Relaxed point defects in Ca6SnO8 (Fm-3m)

Each is one defect in a periodic cell, named by the atoms that it adds and removes. Nearby atoms may have rearranged, and its site needn't be the most stable one. Unless it was free, the lattice is the bulk crystal's, which may come from another functional.

Mo in place of one Sn atom (Ca24MoO32Sn3, charge -4), loosely relaxed in HSE06:
60
Lattice="0 9.5212 0 -9.5212 0 0 0 0 9.5212" pbc="T T T"
Ca -7.227 2.284 0
O -4.751 4.76 2.109
Ca -7.223 0.002 2.284
Ca -9.507 2.287 2.284
Ca -4.748 2.342 2.338
Ca -7.17 4.762 2.338
Ca -2.333 4.759 2.338
Ca -9.511 7.236 2.281
Ca -4.752 7.179 2.338
Ca -2.274 9.52 2.281
O -9.512 0 2.393
O -7.112 2.397 2.395
O -2.383 2.394 2.392
O -7.117 7.127 2.392
O -2.386 7.124 2.393
O -4.75 -0.001 2.68
O -9.513 4.759 2.679
O -6.826 0 4.757
O -2.672 -0.001 4.757
O -4.751 2.112 4.757
Ca -7.17 2.342 4.759
Ca -2.334 2.342 4.756
O -9.513 2.683 4.756
Sn -9.502 4.76 4.756
O -7.392 4.76 4.756
O -2.096 4.76 4.758
O -9.513 6.836 4.758
Ca -7.169 7.178 4.757
Ca -2.333 7.179 4.758
O -4.751 7.407 4.757
Sn -4.749 9.52 4.757
O -4.75 0 6.834
O -9.513 4.761 6.833
O -9.512 -0.001 7.123
O -7.117 2.393 7.124
O -2.387 2.398 7.12
O -7.112 7.123 7.121
O -2.383 7.126 7.123
Ca -2.278 0.002 7.23
Ca -9.513 2.284 7.234
Ca -4.752 2.341 7.176
Ca -7.17 4.758 7.175
Ca -2.333 4.762 7.176
Ca -9.507 7.233 7.23
Ca -4.748 7.179 7.175
Ca -7.227 9.518 7.234
O -4.75 4.76 7.406
Mo -9.515 -0.001 9.519
O -7.12 -0.001 9.518
O -2.388 0 9.518
Ca -2.277 2.287 9.516
O -9.512 2.394 9.518
O -4.749 2.683 9.517
O -6.827 4.761 9.517
Sn -4.751 4.76 9.518
O -2.674 4.76 9.518
O -4.751 6.837 9.518
O -9.512 7.126 9.518
Ca -7.224 7.233 9.516
Ca -2.275 7.236 9.518

V in place of one Sn atom (Ca24O32Sn3V, charge -1, atomic moments summing to 1.8 μB), loosely relaxed in r2SCAN:
60
Lattice="0 9.5212 0 -9.5212 0 0 0 0 9.5212" pbc="T T T"
O -0.002 0 2.053
O -4.762 4.76 2.103
Ca -7.177 -0.001 2.339
Ca -2.347 0 2.342
Ca -0.003 2.352 2.329
Ca -0.001 7.171 2.327
O -7.141 2.379 2.38
Ca -4.764 2.372 2.366
O -2.386 2.38 2.382
Ca -7.153 4.76 2.364
Ca -2.37 4.762 2.365
O -7.138 7.141 2.382
Ca -4.761 7.148 2.365
O -2.384 7.142 2.38
O -4.761 -0.001 2.652
O -0.001 4.76 2.657
O -6.869 0 4.756
Sn -4.764 0 4.756
O -4.761 2.106 4.756
Ca -7.153 2.371 4.759
Ca -2.369 2.37 4.76
O -0.001 2.654 4.758
O -7.414 4.76 4.757
O -2.112 4.76 4.756
Sn -0.003 4.76 4.756
O -0.002 6.867 4.756
Ca -2.37 7.148 4.758
Ca -7.154 7.15 4.759
O -4.761 7.415 4.757
O -2.657 9.52 4.758
O -4.761 -0.001 6.859
O -0.001 4.76 6.855
O -7.141 2.378 7.137
Ca -4.764 2.371 7.149
O -2.387 2.381 7.135
Ca -7.154 4.76 7.149
Ca -2.369 4.761 7.15
O -7.139 7.141 7.135
Ca -4.761 7.148 7.148
O -2.383 7.142 7.136
Ca -2.346 0.001 7.175
Ca -0.003 2.349 7.187
Ca 0 7.168 7.185
Ca -7.175 9.52 7.173
O -4.761 4.76 7.41
O 0 9.52 7.459
O -2.075 0 9.519
O -0.003 2.136 9.518
Ca -7.19 2.349 9.519
Ca -2.333 2.348 9.519
O -4.761 2.655 9.518
O -6.865 4.761 9.516
Sn -4.764 4.761 9.517
O -2.663 4.76 9.518
O -4.761 6.867 9.517
Ca -7.19 7.172 9.519
Ca -2.333 7.171 9.519
O 0.001 7.381 9.518
O -7.447 9.52 9.517
V -0.001 9.519 9.518

V in place of one Sn atom (Ca24O32Sn3V, charge -3, atomic moments summing to 3.2 μB), relaxed in r2SCAN:
60
Lattice="0 9.5212 0 -9.5212 0 0 0 0 9.5212" pbc="T T T"
V -9.52 -0.001 0
O -4.761 4.761 2.114
O -0.002 0 2.186
Ca -7.195 0 2.325
Ca -2.329 0.001 2.325
Ca -0.003 2.328 2.325
Ca -0.001 7.194 2.325
O -7.137 2.387 2.382
Ca -4.764 2.363 2.361
O -2.39 2.386 2.385
Ca -7.158 4.76 2.361
Ca -2.368 4.763 2.362
O -7.137 7.134 2.385
O -2.385 7.138 2.381
Ca -4.76 7.154 2.362
O -0.004 4.759 2.633
O -4.763 9.517 2.632
O -6.889 0.002 4.755
Sn -4.764 0 4.756
O -4.762 2.125 4.757
Ca -7.156 2.365 4.76
Ca -2.365 2.363 4.759
O -9.52 2.635 4.756
O -7.398 4.759 4.758
O -2.127 4.76 4.754
Sn -0.002 4.76 4.757
O -0.004 6.886 4.757
Ca -7.158 7.156 4.758
Ca -2.367 7.154 4.756
O -4.761 7.396 4.756
O -2.638 9.517 4.759
O -4.76 0.002 6.88
O -9.519 4.761 6.88
O -7.14 2.384 7.135
O -2.387 2.387 7.133
O -7.136 7.136 7.132
O -2.389 7.134 7.133
Ca -7.194 0 7.189
Ca -2.327 0 7.19
Ca -0.002 2.326 7.189
Ca -4.765 2.364 7.151
Ca -7.155 4.759 7.15
Ca -2.364 4.761 7.152
Ca -4.763 7.156 7.152
Ca -0.002 7.192 7.189
O 0 9.52 7.334
O -4.761 4.758 7.398
O -7.329 -0.001 9.519
O -2.191 -0.001 9.518
O 0 2.191 9.517
Ca -7.194 2.327 9.518
Ca -2.328 2.327 9.52
O -4.76 2.638 9.515
O -6.887 4.76 9.514
Sn -4.764 4.761 9.517
O -2.64 4.759 9.52
O -4.763 6.884 9.519
Ca -7.194 7.192 9.519
Ca -2.329 7.193 9.519
O -0.001 7.329 9.519

V in place of one Sn atom (Ca24O32Sn3V, charge -2, atomic moments summing to 2.6 μB), relaxed in r2SCAN:
60
Lattice="0 9.5212 0 -9.5212 0 0 0 0 9.5212" pbc="T T T"
V 0.001 0 0.001
O -0.002 7.321 -0.001
O -4.764 4.76 2.104
O -0.003 0 2.194
Ca -7.198 0.002 2.324
Ca -9.52 2.327 2.323
Ca -0.002 7.197 2.323
Ca -2.327 9.519 2.322
O -7.132 2.39 2.385
Ca -4.76 2.362 2.359
O -2.387 2.386 2.385
Ca -7.161 4.762 2.359
Ca -2.365 4.759 2.359
O -7.135 7.135 2.384
O -2.389 7.132 2.383
Ca -4.761 7.158 2.359
O -0.003 4.76 2.66
O -4.764 9.52 2.66
Sn -4.763 -0.001 4.754
O -2.666 0 4.759
O -4.763 2.113 4.756
Ca -7.162 2.361 4.759
Ca -2.366 2.362 4.757
O -0.003 2.663 4.757
O -7.409 4.759 4.758
O -2.115 4.76 4.757
Sn -0.002 4.76 4.755
O -0.002 6.857 4.758
Ca -7.16 7.157 4.756
Ca -2.364 7.159 4.755
O -4.762 7.407 4.758
O -6.86 9.52 4.756
O -4.761 0 6.85
O -0.002 4.76 6.85
O -7.133 2.388 7.131
O -2.387 2.386 7.13
O -7.134 7.134 7.129
O -2.388 7.131 7.129
Ca -7.198 0.001 7.194
Ca -9.52 2.324 7.193
Ca -4.76 2.361 7.156
Ca -7.161 4.761 7.155
Ca -2.364 4.758 7.156
Ca -4.761 7.159 7.156
Ca 0 7.193 7.193
Ca -2.327 9.519 7.192
O 0 -0.001 7.326
O -4.762 4.76 7.406
O -7.322 0 9.519
O -2.199 -0.001 9.519
O -0.001 2.2 9.517
Ca -7.198 2.325 9.519
Ca -2.328 2.327 9.518
O -4.762 2.663 9.518
O -6.86 4.76 9.517
Sn -4.763 4.76 9.515
O -2.666 4.76 9.518
O -4.763 6.857 9.518
Ca -7.196 7.193 9.516
Ca -2.327 7.196 9.517

V in place of one Sn atom (Ca24O32Sn3V, atomic moments summing to 0.9 μB), relaxed in r2SCAN:
60
Lattice="0 9.5212 0 -9.5212 0 0 0 0 9.5212" pbc="T T T"
O -0.001 0.001 1.914
O -4.762 4.76 2.099
Ca -7.149 0 2.34
Ca -2.374 0 2.339
Ca 0 2.375 2.339
Ca -0.001 7.145 2.339
O -7.148 2.373 2.375
Ca -4.761 2.38 2.374
O -2.374 2.373 2.374
Ca -7.141 4.761 2.374
Ca -2.384 4.76 2.375
O -7.149 7.148 2.373
Ca -4.761 7.14 2.374
O -2.375 7.148 2.374
O -4.761 -0.001 2.645
O -0.002 4.76 2.646
O -6.876 -0.001 4.757
Sn -4.763 -0.001 4.756
O -2.65 -0.001 4.758
O -4.762 2.1 4.758
Ca -7.151 2.371 4.759
Ca -2.373 2.37 4.758
O -0.001 2.647 4.759
O -7.422 4.76 4.758
O -2.104 4.76 4.758
Sn -0.003 4.76 4.756
O -0.002 6.873 4.756
Ca -7.151 7.15 4.757
Ca -2.373 7.15 4.757
O -4.762 7.42 4.758
O -4.763 0 6.867
O -0.001 4.76 6.867
O -7.149 2.372 7.142
Ca -4.763 2.38 7.142
O -2.375 2.373 7.142
Ca -7.14 4.76 7.141
Ca -2.383 4.76 7.141
O -7.148 7.147 7.141
Ca -4.762 7.14 7.141
O -2.374 7.148 7.141
Ca -2.375 0 7.176
Ca -0.002 2.376 7.176
Ca 0 7.144 7.176
Ca -7.149 9.52 7.175
O -4.761 4.76 7.412
O -0.002 9.52 7.595
O -7.491 -0.001 9.518
O -2.036 0 9.516
O -0.001 2.032 9.518
Ca -7.168 2.356 9.52
Ca -2.355 2.356 9.519
O -4.762 2.651 9.519
O -6.871 4.76 9.517
Sn -4.763 4.76 9.516
O -2.655 4.76 9.519
O -4.761 6.869 9.517
Ca -7.168 7.164 9.518
Ca -2.355 7.165 9.518
O -0.001 7.488 9.517
V -0.001 9.52 9.514

V in place of one Sn atom (Ca48O64Sn7V, charge +1), relaxed in r2SCAN:
120
Lattice="-9.5212 0 9.5212 0 9.5212 9.5212 -9.5212 9.5212 0" pbc="T T T"
V -0.002 0.001 0.002
Ca -2.378 2.378 0
Sn -4.76 4.76 0
Ca -7.144 7.144 0
O -9.522 9.522 1.921
O -4.761 4.761 2.104
Ca -2.379 0 2.378
Ca -4.762 2.381 2.381
O -2.363 2.363 2.363
Ca 0 2.379 2.378
Ca -7.14 4.759 2.381
Ca -2.381 4.762 2.381
Ca -9.521 7.143 2.377
Ca -4.759 7.141 2.381
O -7.158 7.158 2.364
Ca -7.143 9.521 2.377
O -9.521 6.871 4.748
O -12.171 9.522 4.747
O -6.871 9.522 4.748
O -9.521 12.171 4.747
Sn -4.76 0 4.761
O -4.761 2.104 4.761
Ca -7.141 2.381 4.759
Ca -2.381 2.381 4.762
Sn -9.521 4.761 4.761
O -7.418 4.761 4.761
O -2.103 4.761 4.761
Sn 0 4.761 4.761
Ca -11.902 7.141 4.762
Ca -7.141 7.141 4.762
Ca -2.381 7.141 4.759
O -4.761 7.418 4.761
Sn -4.761 9.521 4.761
Ca -7.141 11.902 4.762
O -9.522 4.748 6.871
O -14.295 9.522 6.871
O -4.748 9.522 6.871
O -9.522 14.295 6.871
Ca -7.144 0 7.144
Ca -9.521 2.377 7.144
Ca -4.759 2.381 7.141
Ca -11.902 4.762 7.141
Ca -7.141 4.762 7.141
Ca -2.381 4.759 7.141
Ca -14.28 7.141 7.141
O -11.905 7.137 7.137
Ca -9.521 7.143 7.143
O -7.137 7.137 7.137
Ca -4.762 7.141 7.141
Ca 0 7.144 7.144
Ca -11.899 9.521 7.143
Ca -7.143 9.521 7.143
Ca -2.378 9.521 7.143
O -11.906 11.906 7.137
Ca -9.521 11.899 7.143
O -7.137 11.905 7.137
Ca -4.762 11.902 7.141
Ca -7.141 14.28 7.141
O -7.158 2.364 7.158
O -2.364 7.158 7.158
O -4.761 4.761 7.418
O -9.521 9.521 7.415
O -9.522 1.922 9.522
Ca -7.144 2.377 9.521
O -12.171 4.747 9.521
O -6.871 4.748 9.522
Sn -4.761 4.761 9.521
O -14.295 6.871 9.522
O -4.748 6.872 9.522
Ca -11.899 7.143 9.521
Ca -7.143 7.143 9.521
Ca -2.378 7.143 9.521
O -9.521 7.416 9.521
O -17.119 9.521 9.521
O -11.627 9.521 9.521
Sn -9.521 9.521 9.521
O -7.415 9.521 9.521
O -1.921 9.522 9.522
O -9.521 11.627 9.521
Ca -11.9 11.9 9.521
Ca -7.143 11.899 9.521
O -14.295 12.172 9.521
O -4.747 12.171 9.521
O -12.172 14.295 9.521
O -6.871 14.295 9.522
O -9.522 17.119 9.522
O -9.521 9.521 11.627
O -14.282 14.282 11.625
Ca -7.141 4.762 11.902
O -11.906 7.137 11.906
Ca -9.521 7.143 11.899
O -7.137 7.137 11.905
Ca -4.762 7.141 11.902
Ca -11.9 9.521 11.9
Ca -7.143 9.521 11.899
O -16.679 11.885 11.885
Ca -14.28 11.902 11.902
O -11.906 11.906 11.906
Ca -9.521 11.9 11.9
O -7.137 11.906 11.906
Ca -11.902 14.281 11.902
O -11.885 16.68 11.885
O -9.521 4.747 12.171
O -14.295 9.521 12.172
O -4.747 9.521 12.171
O -9.521 14.295 12.172
O -9.522 6.871 14.295
Ca -7.141 7.141 14.28
O -12.172 9.521 14.295
O -6.871 9.522 14.295
O -14.282 11.625 14.282
Ca -11.902 11.902 14.281
O -9.521 12.172 14.295
O -16.939 14.282 14.282
O -11.625 14.282 14.282
O -14.282 16.939 14.282
O -11.885 11.885 16.679
O -16.679 16.679 16.679
O -14.282 14.282 16.939
O -9.522 9.522 17.12

V in place of one Sn atom (Ca24O32Sn3V, charge +1), relaxed in HSE06:
60
Lattice="0 9.5212 0 -9.5212 0 0 0 0 9.5212" pbc="T T T"
O -0.001 -0.001 1.903
O -4.762 4.76 2.089
Ca -7.145 0 2.372
Ca -2.379 -0.001 2.375
O -7.157 2.366 2.363
Ca -4.762 2.381 2.379
O -2.367 2.365 2.363
Ca -0.002 2.377 2.374
Ca -7.139 4.761 2.378
Ca -2.385 4.76 2.38
Ca -4.762 7.138 2.379
Ca -0.001 7.142 2.373
O -7.157 7.156 2.363
O -2.367 7.155 2.363
O -4.761 -0.001 2.646
O -0.002 4.76 2.646
O -6.873 -0.001 4.757
Sn -4.763 -0.001 4.757
O -2.651 -0.001 4.757
O -4.762 2.093 4.757
Ca -7.14 2.382 4.758
Ca -2.384 2.382 4.758
O -0.001 2.649 4.757
O -7.43 4.76 4.756
O -2.095 4.76 4.757
Sn -0.002 4.761 4.757
O -0.002 6.872 4.757
Ca -7.141 7.139 4.758
Ca -2.383 7.138 4.758
O -4.762 7.427 4.757
O -4.761 -0.001 6.868
O -0.001 4.76 6.868
Ca -7.146 0 7.143
Ca -2.377 0 7.141
Ca -4.763 2.382 7.135
Ca -0.002 2.375 7.141
Ca -7.14 4.76 7.135
Ca -2.383 4.761 7.135
Ca -4.762 7.138 7.135
Ca -0.002 7.146 7.142
O -7.157 2.366 7.153
O -2.368 2.366 7.153
O -7.157 7.155 7.153
O -2.367 7.155 7.152
O -4.762 4.76 7.425
O -0.001 -0.001 7.606
O -7.612 -0.001 9.518
O -1.911 -0.001 9.518
V -0.005 0.001 9.519
O -0.001 1.909 9.518
Ca -7.145 2.375 9.518
Ca -2.378 2.377 9.519
O -4.761 2.649 9.517
O -6.874 4.76 9.517
Sn -4.763 4.76 9.517
O -2.651 4.76 9.518
O -4.761 6.872 9.518
Ca -7.146 7.146 9.519
Ca -2.378 7.143 9.518
O -0.001 7.609 9.518

V in place of one Sn atom (Ca24O32Sn3V, atomic moments summing to 1 μB), relaxed in HSE06:
60
Lattice="0 9.5212 0 -9.5212 0 0 0 0 9.5212" pbc="T T T"
V 0 0 0
O -0.001 0 1.916
O -4.762 4.76 2.102
Ca -2.38 0 2.335
Ca -0.002 2.377 2.335
Ca -0.002 7.142 2.336
Ca -7.145 9.52 2.335
O -7.151 2.372 2.373
Ca -4.763 2.38 2.372
O -2.375 2.372 2.374
Ca -7.14 4.759 2.374
Ca -2.383 4.76 2.373
O -7.15 7.147 2.374
Ca -4.762 7.141 2.372
O -2.374 7.148 2.375
O -4.762 0 2.653
O -0.001 4.76 2.651
O -6.872 -0.001 4.756
Sn -4.761 -0.001 4.759
O -2.651 -0.001 4.756
O -4.763 2.096 4.756
Ca -7.149 2.373 4.756
Ca -2.375 2.373 4.757
O -0.002 2.65 4.757
O -7.426 4.76 4.756
O -2.097 4.76 4.756
Sn -0.001 4.76 4.758
O -0.001 6.87 4.756
Ca -7.149 7.147 4.757
Ca -2.375 7.148 4.758
O -4.762 7.424 4.756
O -4.762 -0.001 6.864
O -0.002 4.76 6.864
O -7.149 2.373 7.139
Ca -4.761 2.379 7.141
O -2.373 2.372 7.14
Ca -7.142 4.761 7.14
Ca -2.384 4.76 7.14
O -7.151 7.148 7.14
Ca -4.762 7.141 7.141
O -2.375 7.147 7.14
Ca -7.144 0 7.179
Ca -0.001 2.378 7.178
Ca -0.002 7.143 7.178
Ca -2.379 9.52 7.179
O -4.763 4.76 7.418
O -0.002 -0.001 7.606
O -7.501 -0.001 9.518
O -2.022 -0.001 9.517
O -0.001 2.022 9.517
Ca -7.167 2.355 9.516
Ca -2.358 2.354 9.517
O -4.762 2.657 9.517
O -6.865 4.76 9.517
Sn -4.761 4.76 9.52
O -2.657 4.76 9.517
O -4.763 6.863 9.517
Ca -7.167 7.166 9.518
Ca -2.358 7.166 9.518
O -0.001 7.499 9.518

V in place of one Sn atom (Ca24O32Sn3V, charge -1, atomic moments summing to 1.9 μB), relaxed in HSE06:
60
Lattice="0 9.5212 0 -9.5212 0 0 0 0 9.5212" pbc="T T T"
O -4.763 4.761 2.102
O -0.001 9.52 2.05
Ca -7.178 0.001 2.341
Ca 0.001 2.348 2.326
Ca -0.003 7.171 2.326
Ca -2.347 9.519 2.339
O -7.137 2.381 2.378
Ca -4.758 2.373 2.366
O -2.382 2.379 2.379
Ca -7.152 4.761 2.369
Ca -2.374 4.758 2.368
O -7.141 7.141 2.377
Ca -4.763 7.149 2.366
O -2.385 7.138 2.379
O -4.762 0 2.657
O -0.002 4.759 2.659
O -6.863 -0.001 4.759
O -2.657 0.001 4.756
O -4.764 2.101 4.758
Ca -7.157 2.371 4.756
Ca -2.372 2.373 4.755
O -0.003 2.658 4.757
O -7.417 4.76 4.758
O -2.105 4.762 4.758
Sn 0 4.759 4.757
O -0.002 6.86 4.758
Ca -7.154 7.148 4.754
Ca -2.37 7.151 4.757
O -4.762 7.419 4.758
Sn -4.759 9.52 4.758
O -4.764 0 6.861
O -0.003 4.761 6.856
O -7.137 2.381 7.134
O -2.381 2.377 7.133
Ca -7.153 4.761 7.148
Ca -2.374 4.757 7.148
O -7.14 7.141 7.132
O -2.384 7.137 7.134
Ca -7.18 0.001 7.177
Ca -9.519 2.349 7.189
Ca -4.758 2.372 7.151
Ca -4.762 7.149 7.15
Ca -0.002 7.173 7.19
Ca -2.348 9.517 7.174
O -4.764 4.761 7.413
O -0.004 0 7.464
O -7.464 -0.001 9.52
O -2.06 0 9.516
V -0.002 0.002 9.519
O -0.003 2.151 9.518
Ca -7.194 2.347 9.516
Ca -2.333 2.348 9.517
O -4.764 2.659 9.519
O -6.858 4.76 9.519
Sn -4.759 4.759 9.518
O -2.661 4.761 9.518
O -4.763 6.859 9.519
Ca -7.193 7.174 9.515
Ca -2.332 7.174 9.517
O -0.002 7.374 9.519

V in place of one Sn atom (Ca24O32Sn3V, charge -2, atomic moments summing to 2.6 μB), relaxed in HSE06:
60
Lattice="0 9.5212 0 -9.5212 0 0 0 0 9.5212" pbc="T T T"
O -4.763 4.76 2.102
O -0.002 0 2.206
Ca -7.197 0.002 2.324
Ca -9.519 2.327 2.323
Ca -0.001 7.195 2.323
Ca -2.328 9.519 2.323
O -7.132 2.389 2.384
Ca -4.759 2.361 2.36
O -2.385 2.384 2.383
Ca -7.162 4.762 2.36
Ca -2.364 4.758 2.359
O -7.135 7.136 2.381
O -2.388 7.132 2.382
Ca -4.761 7.159 2.36
O -4.763 -0.001 2.666
O -0.002 4.76 2.666
Sn -4.762 -0.001 4.755
O -2.672 0 4.759
O -4.764 2.107 4.758
Ca -7.163 2.36 4.758
Ca -2.366 2.362 4.757
O -0.003 2.67 4.758
O -7.414 4.759 4.759
O -2.108 4.761 4.758
Sn 0 4.76 4.755
O -0.002 6.85 4.759
Ca -7.161 7.157 4.755
Ca -2.363 7.16 4.755
O -4.762 7.413 4.759
O -6.852 9.52 4.758
O -4.762 0 6.845
O -0.002 4.76 6.845
O -7.134 2.388 7.132
O -2.386 2.385 7.131
O -7.135 7.136 7.129
O -2.387 7.133 7.129
Ca -7.198 0.001 7.192
Ca -9.52 2.325 7.192
Ca -4.76 2.362 7.157
Ca -7.162 4.762 7.157
Ca -2.365 4.759 7.157
Ca -4.761 7.159 7.157
Ca -0.001 7.194 7.192
Ca -2.329 9.519 7.192
O -0.002 -0.001 7.308
O -4.763 4.76 7.409
O -7.313 -0.001 9.518
O -2.212 0 9.518
V -0.001 -0.001 9.518
O -0.002 2.21 9.518
Ca -7.198 2.325 9.519
Ca -2.329 2.327 9.518
O -4.762 2.67 9.518
O -6.852 4.76 9.519
Sn -4.762 4.76 9.516
O -2.672 4.76 9.519
O -4.763 6.85 9.519
Ca -7.197 7.193 9.516
Ca -2.328 7.195 9.516
O -0.002 7.311 9.518

V in place of one Sn atom (Ca24O32Sn3V, charge -3, atomic moments summing to 2.1 μB), loosely relaxed in HSE06:
60
Lattice="0 9.5212 0 -9.5212 0 0 0 0 9.5212" pbc="T T T"
O -4.761 4.76 2.1
O -0.002 9.519 2.198
Ca -2.332 0.001 2.328
Ca -0.003 2.33 2.327
Ca 0 7.189 2.328
Ca -7.191 9.52 2.328
O -7.14 2.383 2.378
Ca -4.764 2.364 2.362
O -2.387 2.383 2.381
Ca -7.157 4.759 2.362
Ca -2.368 4.763 2.362
O -7.139 7.136 2.381
O -2.381 7.141 2.376
Ca -4.759 7.154 2.363
O -0.004 4.758 2.643
O -4.764 9.518 2.641
O -6.878 0.002 4.755
Sn -4.763 0 4.759
O -4.763 2.111 4.758
Ca -7.156 2.365 4.759
Ca -2.366 2.364 4.758
O -9.52 2.645 4.754
O -7.413 4.759 4.758
O -2.112 4.761 4.755
Sn -0.002 4.76 4.76
O -0.004 6.876 4.759
Ca -7.157 7.156 4.758
Ca -2.367 7.155 4.755
O -4.76 7.411 4.756
O -2.647 9.518 4.76
O -4.759 0.002 6.875
O -9.519 4.762 6.876
O -7.142 2.38 7.137
O -2.384 2.384 7.134
O -7.139 7.139 7.134
O -2.387 7.136 7.135
Ca -2.332 0 7.187
Ca -0.003 2.331 7.186
Ca -4.764 2.365 7.15
Ca -7.156 4.759 7.151
Ca -2.365 4.76 7.151
Ca -4.764 7.156 7.152
Ca -0.002 7.189 7.187
Ca -7.19 9.52 7.186
O 0.001 0.001 7.316
O -4.762 4.759 7.414
O -7.318 0.001 9.516
V -0.001 -0.001 9.518
O 0.001 2.204 9.516
Ca -7.191 2.331 9.519
Ca -2.331 2.33 9.518
O -4.759 2.65 9.515
O -6.873 4.762 9.515
Sn -4.763 4.761 9.518
O -2.653 4.757 9.519
O -4.764 6.871 9.52
Ca -7.192 7.19 9.518
Ca -2.332 7.189 9.516
O -0.002 7.316 9.519
O -2.206 9.519 9.52
